Relaxed structures from a DFT study of the aqueous cleavage of the Si-O bond of Si(CH3)3-OSi(OH)3 (a cluster model of a silylated oxide or low-k film) by HF2⁻ with NH4⁺; 3 further explicit waters, its parts already together

They can include metastable forms and fragments. Learned potentials proposed many of the starting structures.

The reactants' complex (3 C, 2 F, 23 H, 1 N, 7 O and 2 Si atoms, singlet), relaxed in B3LYP-D4 in a continuum of water:
38
pbc="F F F"
C 3.694 0.752 0.118
Si 2.334 1.889 -0.46
C 2.878 2.925 -1.908
C 1.712 2.952 0.94
O 1.059 0.946 -1
Si 0.196 -0.375 -0.652
O 0.002 -0.538 0.979
O 0.974 -1.685 -1.216
O -1.274 -0.286 -1.38
F -4.762 -0.099 0.174
F -3.012 1.346 -0.279
N -3.141 -2.313 -0.495
O -0.078 -4.087 -0.564
O -1.503 1.479 1.91
O -1.295 -2.892 1.593
H 4.041 0.101 -0.701
H 3.345 0.108 0.943
H 4.559 1.331 0.483
H 3.72 3.577 -1.623
H 2.057 3.568 -2.266
H 3.208 2.29 -2.747
H 0.846 3.556 0.622
H 2.5 3.64 1.287
H 1.402 2.331 1.796
H -0.513 0.197 1.416
H 0.61 -2.587 -1.01
H -1.918 0.387 -1.03
H -2.471 -1.756 -1.059
H -3.984 0.578 -0.027
H -3.913 -1.68 -0.218
H -3.5 -3.106 -1.036
H -2.637 -2.648 0.351
H 0.609 -4.733 -0.341
H -0.492 -3.84 0.296
H -2.112 1.543 1.133
H -0.981 2.296 1.893
H -0.801 -2.038 1.545
H -1.359 -3.126 2.531

The products' complex (3 C, 2 F, 23 H, 1 N, 7 O and 2 Si atoms, singlet), relaxed in B3LYP-D4 in a continuum of water:
38
pbc="F F F"
C 0.652 2.273 -0.513
Si 0.903 1.454 -2.157
C 2.515 0.545 -2.285
C 0.589 2.584 -3.593
O -0.611 -0.48 2.346
Si 0.973 -0.844 2.581
O 1.671 0.295 3.523
O 1.108 -2.229 3.44
O 1.765 -0.905 1.153
F -1.805 -2.208 0.838
F -0.28 0.275 -2.252
N -2.652 -0.011 -0.488
O -2.078 1.746 1.692
O 0.312 -2.138 -0.763
O -0.751 -3.99 2.492
H 1.429 3.04 -0.356
H 0.724 1.54 0.305
H -0.332 2.765 -0.459
H 2.582 -0.012 -3.234
H 3.35 1.265 -2.253
H 2.642 -0.162 -1.452
H -0.413 3.037 -3.532
H 1.332 3.4 -3.594
H 0.673 2.045 -4.551
H 1.893 1.151 3.128
H 0.483 -2.95 3.166
H 1.293 -1.346 0.396
H -1.207 -3.413 1.827
H -3.597 -0.013 -0.881
H -2.437 -0.932 -0.031
H -2.562 0.737 0.236
H -1.966 0.158 -1.236
H -2.791 1.832 2.343
H -1.494 1.032 2.044
H -0.519 -2.24 -0.234
H 0.099 -1.454 -1.419
H -0.361 -4.712 1.977
H -1.132 -1.132 1.794
